Relaxed structures from a DFT study of the gas-phase oxidative addition Ru(CH3)Cp(CO) + HI → RuH(CH3)CpI(CO)

They can include metastable forms and fragments. Learned potentials proposed many of the starting structures.

A free molecule (7 C, 9 H, 1 I, 1 O and 1 Ru atoms, singlet), relaxed in ωB97X-D3(BJ):
19
pbc="F F F"
Ru 0.168 -0.329 0.474
C 0.264 -1.782 -1.113
H 1.088 -1.494 -1.777
H -0.688 -1.777 -1.664
H 0.467 -2.795 -0.745
C -1.253 0.991 -0.54
H -2.194 0.642 -0.962
C -0.012 1.128 -1.241
H 0.169 0.852 -2.278
C 0.957 1.641 -0.341
H 2.01 1.805 -0.56
C 0.327 1.84 0.925
H 0.813 2.223 1.821
C -1.045 1.449 0.804
H -1.8 1.507 1.587
C -0.881 -1.701 1.159
O -1.537 -2.538 1.576
H 0.515 -0.418 2.004
I 2.631 -1.245 0.873

The reactants' complex (7 C, 9 H, 1 I, 1 O and 1 Ru atoms, singlet), relaxed in ωB97X-D3(BJ):
19
pbc="F F F"
Ru -0.298 -0.37 0.2
C 0.484 -1.272 -1.551
H 0.25 -0.637 -2.425
H 1.581 -1.363 -1.492
H 0.089 -2.28 -1.761
C 0.261 0.921 1.906
H 0.248 0.582 2.941
C -0.803 1.559 1.224
H -1.775 1.814 1.644
C -0.354 1.856 -0.118
H -0.936 2.356 -0.891
C 0.98 1.405 -0.243
H 1.591 1.459 -1.143
C 1.367 0.784 0.988
H 2.346 0.366 1.216
C -0.08 -2.016 1.011
O 0.094 -3.03 1.531
I -2.655 -0.953 -0.725
H -2.39 -1.182 -2.31
